Relaxed structures from a DFT study of the gas-phase insertion SiF4 + SiCl2 → SiCl2FSiF3

They can include metastable forms and fragments. Learned potentials proposed many of the starting structures.

A free molecule (2 Cl, 4 F and 2 Si atoms, singlet), relaxed in ωB97X-D3(BJ):
8
pbc="F F F"
F -1.46 1.28 1.124
Si -0.818 -0.138 0.849
F -0.198 -0.671 2.203
F -1.974 -1.126 0.414
Si 0.799 0.036 -0.8
F 1.46 -1.382 -1.063
Cl 2.242 1.321 -0.207
Cl -0.05 0.679 -2.519
